Relaxed point defects in La3AlTe6 (Cmc21)

Each is one defect in a periodic cell, named by the atoms that it adds and removes. Nearby atoms may have rearranged, and its site needn't be the most stable one. Unless it was free, the lattice is the bulk crystal's, which may come from another functional.

Al in place of one Te atom (Al7La18Te35, charge +1), loosely relaxed in r2SCAN:
60
Lattice="6.289 -7.7407 0 -6.289 -7.7407 0 0 0 -22.5129" pbc="T T T"
Te -0.104 -14.731 -21.56
Te 2.072 -11.479 -21.544
Te -0.022 -3.348 -21.449
Te -2.134 -11.202 -21.231
Te 1.857 -7.301 -21.24
La 0.201 -9.54 -19.668
La -3.995 -6.184 -19.292
La 3.978 -6.186 -19.124
Al 0.011 -3.081 -18.836
Te -2.02 -8.17 -17.923
Te 0.034 -0.613 -17.855
Te 0.077 -12.176 -17.659
Te -2.082 -4.076 -17.619
Te 2.08 -4.087 -17.577
Te 2.11 -8.248 -17.548
La 0.002 -6.198 -16.136
La -3.951 -9.264 -15.472
La 4.067 -9.284 -15.304
Al 0.062 -12.408 -15.006
Te 0.054 -14.874 -14.044
Te -2.026 -7.278 -13.946
Te 2.06 -7.237 -13.878
Te 0.096 -3.392 -13.936
Te -2.039 -11.402 -13.841
Te 2.13 -11.413 -13.783
La 0.035 -9.284 -12.356
La -3.986 -6.26 -11.608
La 4.008 -6.217 -11.598
Al 0.031 -3.125 -11.301
Te -0.002 -0.666 -10.287
Te 0.037 -12.124 -10.16
Te -2.043 -8.287 -10.111
Te 2.041 -8.235 -10.11
Te -2.072 -4.101 -10.083
Te 2.07 -4.125 -10.004
La -0.06 -6.236 -8.587
La -4.021 -9.279 -7.855
La 3.97 -9.303 -7.854
Al 0.043 -12.404 -7.54
Te 0.003 -14.874 -6.527
Te -2.068 -11.404 -6.353
Te 1.993 -7.284 -6.367
Te -0.045 -3.434 -6.399
Te -2.093 -7.279 -6.266
Te 2.079 -11.428 -6.215
La -0.034 -9.301 -4.844
La 4.015 -6.21 -4.233
La -4.047 -6.285 -3.905
Al -0.014 -3.154 -3.813
Te -0.088 -0.697 -2.795
Te -0.116 -12.059 -2.698
Te 2.098 -8.21 -2.634
Te 2.162 -3.97 -2.635
Te -1.819 -8.175 -2.353
Te -2.117 -4.136 -2.377
La 0.236 -6.064 -1.126
La -4.133 -9.088 -0.454
Al -3.377 -6.091 -0.542
La 3.986 -9.169 -0.367
Al -0.216 -12.293 -0.127

Al in place of one Te atom (Al7La18Te35, charge +3), relaxed in r2SCAN:
60
Lattice="6.289 -7.7407 0 -6.289 -7.7407 0 0 0 -22.5129" pbc="T T T"
Te -0.26 -14.721 -21.625
Te 2.354 -11.818 -21.525
Te -0.031 -3.329 -21.507
Te -1.773 -10.907 -21.249
Te 1.221 -7.527 -21.186
Al -1.587 -8.094 -20.9
La 3.858 -6.133 -19.271
La 0.891 -10.059 -19.233
La -4.081 -6.415 -19.21
Al -0.176 -3.097 -18.901
Te -1.759 -8.283 -18.101
Te -0.084 -0.674 -17.892
Te 1.959 -4.052 -17.735
Te -2.324 -4.043 -17.703
Te -0.11 -12.481 -17.526
Te 2.214 -7.97 -17.421
La -0.035 -6.093 -16.072
La -4.032 -9.379 -15.49
La 4.011 -9.299 -15.212
Al -0.024 -12.524 -14.873
Te -2.122 -7.34 -14.092
Te 0.022 -14.988 -13.992
Te 1.977 -7.221 -13.854
Te 0.059 -3.427 -13.935
Te 2.08 -11.454 -13.807
Te -2.126 -11.45 -13.825
La -0.013 -9.311 -12.385
La -3.979 -6.263 -11.622
La 3.983 -6.248 -11.572
Al 0.041 -3.133 -11.268
Te 0.02 -0.662 -10.286
Te 0.032 -12.121 -10.216
Te -2.019 -8.253 -10.156
Te 2.035 -8.295 -10.142
Te -2.066 -4.104 -10.088
Te 2.112 -4.097 -10.015
La 0.007 -6.222 -8.652
La 4.014 -9.257 -7.898
La -3.989 -9.217 -7.894
Al 0.038 -12.327 -7.599
Te 0.017 -14.785 -6.567
Te 0.029 -3.362 -6.476
Te 2.05 -7.222 -6.395
Te -2.024 -11.293 -6.349
Te 2.079 -11.336 -6.292
Te -2.024 -7.205 -6.312
La 0.024 -9.195 -4.84
La 4.032 -6.07 -4.274
La -4.026 -6.148 -4.174
Al 0.001 -2.947 -3.925
Te -0.072 -0.527 -2.817
Te -0.002 -11.948 -2.708
Te -2.11 -3.916 -2.7
Te 2.029 -7.905 -2.592
Te 2.11 -3.877 -2.636
Te -1.995 -8.013 -2.354
La 0.012 -5.861 -1.204
La 3.846 -9.282 -0.511
La -4.193 -9.151 -0.517
Al 0.03 -12.264 -0.156

Al in place of one Te atom (Al7La18Te35, charge -1), loosely relaxed in r2SCAN:
60
Lattice="6.289 -7.7407 0 -6.289 -7.7407 0 0 0 -22.5129" pbc="T T T"
Al 0.176 -12.198 -22.416
Te -2.671 -6.339 -21.794
Te -0.191 -14.792 -21.548
Te 0.047 -3.32 -21.465
Te -2.09 -11.203 -21.308
Te 1.761 -7.327 -21.303
Al 2.474 -11.663 -21.25
La 0.477 -9.882 -19.854
La 3.938 -6.224 -19.258
La -4.098 -6.259 -19.012
Al -0.049 -3.169 -18.844
Te -1.923 -8.376 -17.914
Te -0.037 -0.725 -17.801
Te -0.062 -12.224 -17.589
Te 2.145 -8.292 -17.597
Te 2.03 -4.178 -17.614
Te -2.069 -4.173 -17.507
La -0.015 -6.346 -16.235
La -3.937 -9.335 -15.555
La 4.048 -9.327 -15.352
Al -0.02 -12.458 -14.992
Te 0.022 -14.92 -14.027
Te -2.059 -7.313 -13.969
Te 2.03 -7.278 -13.896
Te 0.078 -3.434 -13.946
Te -2.095 -11.43 -13.795
Te 2.078 -11.445 -13.802
La 0.008 -9.309 -12.391
La -3.989 -6.266 -11.656
La 3.987 -6.257 -11.647
Al 0.036 -3.139 -11.339
Te 0.009 -0.673 -10.31
Te 0.012 -12.138 -10.201
Te -2.027 -8.258 -10.132
Te 2.031 -8.272 -10.124
Te -2.06 -4.109 -10.096
Te 2.091 -4.114 -10.033
La -0.007 -6.223 -8.599
La 4.012 -9.257 -7.871
La -4.001 -9.243 -7.871
Al 0.011 -12.379 -7.582
Te 0.008 -14.825 -6.551
Te 2.058 -7.24 -6.375
Te 0.009 -3.373 -6.445
Te -2.058 -11.366 -6.341
Te 2.083 -11.393 -6.333
Te -2.042 -7.244 -6.334
La 0.022 -9.287 -4.806
La -4.001 -6.166 -4.054
La 4.023 -6.119 -4.114
Al 0.009 -3.019 -3.834
Te -0.004 -0.565 -2.802
Te 0.002 -12.056 -2.666
Te 2.043 -8.089 -2.633
Te -2.083 -3.971 -2.62
Te -1.997 -8.215 -2.542
Te 2.081 -3.967 -2.547
La -0.01 -6.056 -1.118
La 3.914 -9.201 -0.325
La -4.088 -9.073 -0.332

Al in place of one Te atom (Al7La18Te35, charge -3), loosely relaxed in r2SCAN:
60
Lattice="6.289 -7.7407 0 -6.289 -7.7407 0 0 0 -22.5129" pbc="T T T"
Al -0.002 -12.858 -22.244
Te -0.001 -3.447 -21.465
Te -1.978 -7.162 -21.426
Te 1.975 -7.159 -21.429
Te 2.063 -11.351 -21.284
Te -2.057 -11.343 -21.274
Al 0 -15.264 -21.241
La 0.012 -9.26 -19.947
La -4.096 -6.26 -19.302
La 4.091 -6.252 -19.32
Al 0.001 -3.134 -18.861
Te -0.002 -0.66 -17.893
Te -0.003 -12.093 -17.68
Te -2.03 -8.213 -17.664
Te 2.037 -8.2 -17.664
Te -2.085 -4.092 -17.599
Te 2.078 -4.098 -17.585
La -0.011 -6.186 -16.194
La -4.056 -9.243 -15.528
La 4.058 -9.242 -15.522
Al -0.004 -12.337 -15.113
Te -0.001 -14.812 -14.093
Te -2.041 -7.255 -13.903
Te 2.034 -7.248 -13.907
Te 0.001 -3.358 -13.922
Te -2.088 -11.366 -13.831
Te 2.089 -11.371 -13.845
La 0.009 -9.271 -12.411
La -4.02 -6.222 -11.708
La 4.013 -6.221 -11.719
Al 0.003 -3.117 -11.332
Te -0.001 -0.642 -10.328
Te -0.004 -12.108 -10.195
Te -2.034 -8.223 -10.138
Te 2.039 -8.216 -10.135
Te -2.081 -4.091 -10.071
Te 2.08 -4.097 -10.06
La -0.008 -6.198 -8.589
La -4.001 -9.241 -7.893
La 4.006 -9.238 -7.883
Al -0.004 -12.37 -7.576
Te -0.001 -14.832 -6.558
Te -2.057 -7.238 -6.364
Te 2.053 -7.235 -6.364
Te 0.002 -3.336 -6.425
Te -2.082 -11.384 -6.333
Te 2.081 -11.39 -6.348
La 0.005 -9.302 -4.801
La -4.046 -6.17 -4.051
La 4.037 -6.161 -4.053
Al 0.005 -3.014 -3.77
Te -0.003 -0.576 -2.702
Te 0.001 -12.118 -2.611
Te -2.071 -8.223 -2.641
Te 2.068 -8.217 -2.642
Te -2.088 -4.032 -2.593
Te 2.087 -4.033 -2.568
La -0.009 -6.169 -1.164
La 3.995 -9.231 -0.254
La -3.99 -9.23 -0.241

Al in place of one Te atom (Al7La18Te35, charge +2, atomic moments summing to 0.3 μB), loosely relaxed in r2SCAN:
60
Lattice="6.289 -7.7407 0 -6.289 -7.7407 0 0 0 -22.5129" pbc="T T T"
Te -0.09 -14.76 -21.535
Te 2.113 -11.523 -21.477
Te -0.017 -3.366 -21.454
Te 1.84 -7.317 -21.258
Te -2.107 -11.188 -21.241
La 0.22 -9.538 -19.61
La -4.084 -6.153 -19.142
La 3.942 -6.194 -19.109
Al -0.006 -3.074 -18.83
Te -2.04 -8.16 -17.943
Te 0.002 -0.61 -17.826
Te 0.012 -12.16 -17.597
Te -2.098 -4.058 -17.604
Te 2.066 -4.075 -17.583
Te 2.106 -8.231 -17.514
La -0.009 -6.183 -16.117
La -3.96 -9.278 -15.44
La 4.058 -9.279 -15.265
Al 0.033 -12.411 -14.939
Te 0.043 -14.885 -14.019
Te -2.04 -7.274 -13.958
Te 2.05 -7.22 -13.878
Te 0.082 -3.398 -13.93
Te -2.069 -11.404 -13.796
Te 2.121 -11.41 -13.767
La 0.023 -9.277 -12.362
La -3.984 -6.264 -11.603
La 4.004 -6.231 -11.583
Al 0.034 -3.135 -11.295
Te 0.004 -0.675 -10.28
Te 0.035 -12.125 -10.172
Te -2.045 -8.293 -10.118
Te 2.041 -8.262 -10.118
Te -2.064 -4.118 -10.078
Te 2.074 -4.135 -9.997
La -0.042 -6.258 -8.611
La -4.011 -9.3 -7.879
La 3.982 -9.306 -7.885
Al 0.038 -12.402 -7.567
Te 0.016 -14.871 -6.546
Te 2.008 -7.291 -6.372
Te -0.041 -3.444 -6.42
Te -2.05 -11.404 -6.339
Te -2.062 -7.315 -6.278
Te 2.09 -11.444 -6.244
La 0.007 -9.315 -4.851
La 4.034 -6.206 -4.265
La -4.034 -6.276 -4.04
Al 0.02 -3.121 -3.861
Te -0.077 -0.682 -2.811
Te -0.066 -12.074 -2.667
Te 2.184 -3.95 -2.662
Te 2.118 -8.182 -2.631
Te -2.093 -4.104 -2.425
Te -1.81 -8.156 -2.339
La 0.27 -6.036 -1.166
Al -3.463 -5.995 -0.722
La -4.128 -9.139 -0.483
La 3.984 -9.177 -0.359
Al -0.192 -12.308 -0.092

Al in place of one Te atom (Al7La18Te35, charge -2, atomic moments summing to 0.4 μB), relaxed in r2SCAN:
60
Lattice="6.289 -7.7407 0 -6.289 -7.7407 0 0 0 -22.5129" pbc="T T T"
Al 0.016 -12.678 -22.411
Al -0.01 -15.058 -21.392
Te -2.054 -7.19 -21.413
Te 2.046 -7.189 -21.416
Te 0.006 -3.484 -21.443
Te -2.063 -11.358 -21.293
Te 2.071 -11.346 -21.286
La 0.001 -9.264 -19.941
La -4.111 -6.22 -19.218
La 4.089 -6.22 -19.221
Al -0.002 -3.139 -18.843
Te -0.005 -0.679 -17.821
Te -0.007 -12.057 -17.654
Te -2.044 -8.215 -17.663
Te 2.032 -8.21 -17.655
Te -2.094 -4.095 -17.587
Te 2.08 -4.101 -17.569
La -0.015 -6.194 -16.174
La -4.031 -9.252 -15.478
La 4.03 -9.247 -15.474
Al -0.006 -12.332 -15.08
Te -0.003 -14.809 -14.077
Te -2.047 -7.24 -13.896
Te 2.038 -7.232 -13.902
Te -0.002 -3.367 -13.932
Te -2.088 -11.365 -13.805
Te 2.086 -11.369 -13.821
La 0.007 -9.259 -12.399
La -4.013 -6.213 -11.675
La 4.003 -6.213 -11.681
Al 0.002 -3.107 -11.336
Te -0.001 -0.639 -10.322
Te -0.002 -12.097 -10.195
Te -2.037 -8.225 -10.137
Te 2.04 -8.224 -10.134
Te -2.074 -4.086 -10.075
Te 2.072 -4.091 -10.063
La -0.007 -6.202 -8.595
La -3.998 -9.249 -7.889
La 4.004 -9.243 -7.878
Al -0.002 -12.374 -7.58
Te 0.003 -14.838 -6.565
Te 2.086 -11.397 -6.356
Te -2.052 -7.243 -6.362
Te 2.05 -7.236 -6.364
Te 0.002 -3.361 -6.441
Te -2.083 -11.394 -6.339
La 0.01 -9.311 -4.823
La -4.034 -6.189 -4.072
La 4.035 -6.184 -4.081
Al 0.008 -3.051 -3.806
Te 0.003 -0.608 -2.751
Te 0.005 -12.064 -2.693
Te -2.068 -8.252 -2.637
Te 2.08 -8.245 -2.636
Te -2.069 -4.067 -2.589
Te 2.075 -4.073 -2.571
La -0.006 -6.216 -1.143
La -4.036 -9.273 -0.304
La 4.051 -9.274 -0.303
